Relaxed surfaces of TaNb8Te (P21/c)

Miller indices refer to the conventional cell with roughly a = 26.5 Å, b = 4.5 Å, c = 6.7 Å, beta = 90.3°. A slab's termination, or an adsorbate's site, needn't be the most stable one. Unless it was free, the lattice is the bulk crystal's, which may come from another functional.

A (100) slab (32 Nb, 4 Ta and 4 Te atoms), relaxed in r2SCAN:
40
Lattice="4.495 0 0 0 6.7429 0 0 0 38.2803" pbc="T T F"
Te 1.488 2.361 7.455
Te 0.76 5.732 7.455
Nb 1.124 0.675 9.642
Nb 3.435 2.361 9.603
Nb 1.123 4.047 9.642
Nb 3.307 5.733 9.603
Nb 3.371 0.673 11.99
Nb 1.124 2.359 11.991
Nb 3.371 4.045 11.99
Nb 1.124 5.731 11.991
Nb 1.124 0.67 14.373
Nb 3.37 2.356 14.355
Nb 1.124 4.041 14.373
Nb 3.373 5.727 14.355
Nb 3.371 0.666 16.775
Nb 1.122 2.352 16.771
Nb 3.371 4.038 16.775
Nb 1.125 5.723 16.771
Ta 1.124 0.666 19.129
Ta 1.123 4.038 19.129
Ta 3.372 2.352 19.151
Ta 3.371 5.723 19.151
Nb 3.37 0.666 21.51
Nb 1.124 2.352 21.505
Nb 3.373 4.037 21.51
Nb 1.124 5.723 21.505
Nb 1.122 0.662 23.925
Nb 3.371 2.348 23.908
Nb 1.125 4.033 23.925
Nb 3.371 5.719 23.908
Nb 3.371 0.659 26.29
Nb 1.124 2.345 26.29
Nb 3.371 4.03 26.29
Nb 1.124 5.716 26.29
Nb 3.372 2.343 28.639
Nb 3.371 5.714 28.639
Nb 1.188 0.657 28.677
Nb 1.06 4.028 28.677
Te 3.735 0.657 30.825
Te 3.007 4.029 30.825

A (100) slab with H added as an adsorbate (1 H, 64 Nb, 8 Ta and 8 Te atoms), relaxed in r2SCAN with the first 44 atoms held:
81
Lattice="4.495 6.7429 0 -4.495 6.7429 0 0 0 38.2803" pbc="T T F"
Te 1.488 2.361 6.205
Te -3.735 5.732 6.205
Te 0.76 5.732 6.205
Te 1.488 9.103 6.205
Nb -1.06 2.361 8.353
Nb 1.123 4.047 8.392
Nb -1.188 5.733 8.353
Nb 3.307 5.733 8.353
Nb -3.371 7.418 8.392
Nb 1.124 7.418 8.392
Nb -1.06 9.104 8.353
Nb 1.123 10.789 8.392
Nb 1.124 2.359 10.741
Nb -1.124 4.045 10.74
Nb -3.371 5.731 10.741
Nb 1.124 5.731 10.741
Nb -1.124 7.416 10.74
Nb 3.371 7.416 10.74
Nb 1.124 9.102 10.741
Nb -1.124 10.788 10.74
Nb -1.125 2.356 13.105
Nb 1.124 4.041 13.123
Nb -1.122 5.727 13.105
Nb 3.373 5.727 13.105
Nb -3.371 7.413 13.123
Nb 1.124 7.413 13.123
Nb -1.125 9.099 13.105
Nb 1.124 10.784 13.123
Nb 1.122 2.352 15.521
Nb -1.124 4.038 15.525
Nb -3.37 5.723 15.521
Nb 1.125 5.723 15.521
Nb -1.124 7.409 15.525
Nb 3.371 7.409 15.525
Nb 1.122 9.095 15.521
Nb -1.124 10.78 15.525
Ta -1.123 2.352 17.901
Ta 1.123 4.038 17.879
Ta -1.124 5.723 17.901
Ta 3.371 5.723 17.901
Ta -3.371 7.409 17.879
Ta 1.124 7.409 17.879
Ta -1.123 9.095 17.901
Ta 1.123 10.78 17.879
Nb 1.125 2.352 20.255
Nb -1.123 4.039 20.261
Nb -3.371 5.725 20.255
Nb 1.124 5.723 20.255
Nb -1.122 7.411 20.262
Nb 3.372 7.409 20.26
Nb 1.126 9.095 20.258
Nb -1.122 10.78 20.262
Nb -1.119 2.353 22.651
Nb 1.127 4.033 22.663
Nb -1.12 5.731 22.663
Nb 3.374 5.719 22.661
Nb -3.368 7.417 22.663
Nb 1.13 7.406 22.679
Nb -1.116 9.097 22.658
Nb 1.131 10.786 22.679
Nb 1.133 2.354 25.038
Nb -1.113 4.043 25.036
Nb -3.362 5.712 25.037
Nb 1.133 5.738 25.038
Nb -1.114 7.419 25.039
Nb 3.381 7.409 25.034
Nb 1.136 9.097 25.042
Nb -1.114 10.775 25.038
Nb -1.098 2.356 27.369
Nb 1.13 4.085 27.448
Nb -1.114 5.739 27.37
Nb 3.38 5.713 27.365
Nb -3.362 7.364 27.444
Nb -1.132 9.095 27.396
Nb 1.162 7.448 27.472
Nb 1.155 10.748 27.474
H 1.512 2.352 28.241
Te -1.194 4.044 29.569
Te -0.881 7.388 29.588
Te 3.337 7.407 29.564
Te -0.917 10.808 29.584

A (100) slab (64 Nb, 8 Ta and 8 Te atoms), relaxed in r2SCAN with the first 44 atoms held:
80
Lattice="4.495 6.7429 0 -4.495 6.7429 0 0 0 38.2803" pbc="T T F"
Te 1.488 2.361 6.205
Te -3.735 5.732 6.205
Te 0.76 5.732 6.205
Te 1.488 9.103 6.205
Nb -1.06 2.361 8.353
Nb 1.123 4.047 8.392
Nb -1.188 5.733 8.353
Nb 3.307 5.733 8.353
Nb -3.371 7.418 8.392
Nb 1.124 7.418 8.392
Nb -1.06 9.104 8.353
Nb 1.123 10.789 8.392
Nb 1.124 2.359 10.741
Nb -1.124 4.045 10.74
Nb -3.371 5.731 10.741
Nb 1.124 5.731 10.741
Nb -1.124 7.416 10.74
Nb 3.371 7.416 10.74
Nb 1.124 9.102 10.741
Nb -1.124 10.788 10.74
Nb -1.125 2.356 13.105
Nb 1.124 4.041 13.123
Nb -1.122 5.727 13.105
Nb 3.373 5.727 13.105
Nb -3.371 7.413 13.123
Nb 1.124 7.413 13.123
Nb -1.125 9.099 13.105
Nb 1.124 10.784 13.123
Nb 1.122 2.352 15.521
Nb -1.124 4.038 15.525
Nb -3.37 5.723 15.521
Nb 1.125 5.723 15.521
Nb -1.124 7.409 15.525
Nb 3.371 7.409 15.525
Nb 1.122 9.095 15.521
Nb -1.124 10.78 15.525
Ta -1.123 2.352 17.901
Ta 1.123 4.038 17.879
Ta -1.124 5.723 17.901
Ta 3.371 5.723 17.901
Ta -3.371 7.409 17.879
Ta 1.124 7.409 17.879
Ta -1.123 9.095 17.901
Ta 1.123 10.78 17.879
Nb 1.124 2.352 20.256
Nb -1.122 4.038 20.26
Nb -3.372 5.724 20.256
Nb 1.123 5.724 20.256
Nb -1.125 7.41 20.26
Nb 3.369 7.41 20.26
Nb 1.124 9.095 20.255
Nb -1.122 10.781 20.26
Nb -1.123 2.353 22.655
Nb 1.125 4.038 22.676
Nb -1.125 5.724 22.655
Nb 3.37 5.724 22.655
Nb -3.373 7.409 22.676
Nb 1.122 7.41 22.676
Nb -1.123 9.096 22.655
Nb 1.125 10.781 22.676
Nb 1.124 2.352 25.039
Nb -1.126 4.037 25.037
Nb -3.373 5.723 25.039
Nb 1.122 5.723 25.039
Nb -1.123 7.409 25.037
Nb 3.372 7.409 25.037
Nb 1.124 9.095 25.039
Nb -1.126 10.78 25.037
Nb -1.125 2.352 27.39
Nb 1.055 4.037 27.423
Nb -1.125 5.723 27.39
Nb 3.37 5.723 27.39
Nb -3.304 7.409 27.423
Nb 1.19 7.408 27.423
Nb -1.124 9.095 27.39
Nb 1.055 10.781 27.423
Te -1.496 4.038 29.576
Te -0.754 7.409 29.576
Te 3.741 7.409 29.576
Te -1.496 10.781 29.576

A (100) slab with Cl added as an adsorbate (1 Cl, 64 Nb, 8 Ta and 8 Te atoms), relaxed in r2SCAN with the first 44 atoms held:
81
Lattice="4.495 6.7429 0 -4.495 6.7429 0 0 0 38.2803" pbc="T T F"
Te 1.488 2.361 6.205
Te -3.735 5.732 6.205
Te 0.76 5.732 6.205
Te 1.488 9.103 6.205
Nb -1.06 2.361 8.353
Nb 1.123 4.047 8.392
Nb -1.188 5.733 8.353
Nb 3.307 5.733 8.353
Nb -3.371 7.418 8.392
Nb 1.124 7.418 8.392
Nb -1.06 9.104 8.353
Nb 1.123 10.789 8.392
Nb 1.124 2.359 10.741
Nb -1.124 4.045 10.74
Nb -3.371 5.731 10.741
Nb 1.124 5.731 10.741
Nb -1.124 7.416 10.74
Nb 3.371 7.416 10.74
Nb 1.124 9.102 10.741
Nb -1.124 10.788 10.74
Nb -1.125 2.356 13.105
Nb 1.124 4.041 13.123
Nb -1.122 5.727 13.105
Nb 3.373 5.727 13.105
Nb -3.371 7.413 13.123
Nb 1.124 7.413 13.123
Nb -1.125 9.099 13.105
Nb 1.124 10.784 13.123
Nb 1.122 2.352 15.521
Nb -1.124 4.038 15.525
Nb -3.37 5.723 15.521
Nb 1.125 5.723 15.521
Nb -1.124 7.409 15.525
Nb 3.371 7.409 15.525
Nb 1.122 9.095 15.521
Nb -1.124 10.78 15.525
Ta -1.123 2.352 17.901
Ta 1.123 4.038 17.879
Ta -1.124 5.723 17.901
Ta 3.371 5.723 17.901
Ta -3.371 7.409 17.879
Ta 1.124 7.409 17.879
Ta -1.123 9.095 17.901
Ta 1.123 10.78 17.879
Nb 1.125 2.367 20.257
Nb -1.13 4.041 20.256
Nb -3.371 5.724 20.261
Nb 1.124 5.724 20.256
Nb -1.13 7.408 20.256
Nb 3.38 7.408 20.256
Nb 1.125 9.082 20.257
Nb -1.115 10.784 20.256
Nb -1.13 5.725 22.65
Nb 3.378 5.725 22.65
Nb -1.122 2.354 22.654
Nb 1.125 4.037 22.679
Nb -3.371 7.414 22.669
Nb 1.124 7.413 22.679
Nb -1.122 9.096 22.653
Nb 1.125 10.778 22.669
Nb 1.126 2.383 25.008
Nb -1.132 4.053 25.045
Nb 1.124 5.726 25.002
Nb -1.133 7.398 25.045
Nb 3.382 7.397 25.045
Nb 1.126 9.068 25.008
Nb -1.112 10.796 25.045
Nb -3.371 5.725 25.1
Nb -1.122 2.355 27.392
Nb 1.126 4.1 27.399
Nb 1.124 7.354 27.4
Nb -3.369 7.549 27.376
Nb -1.122 9.098 27.392
Nb 1.125 10.648 27.378
Nb -1.131 5.725 27.461
Nb 3.381 5.728 27.461
Cl -3.371 5.728 29.094
Te -0.606 3.945 29.61
Te -0.61 7.507 29.61
Te 2.855 7.508 29.611
Te -1.637 10.69 29.61
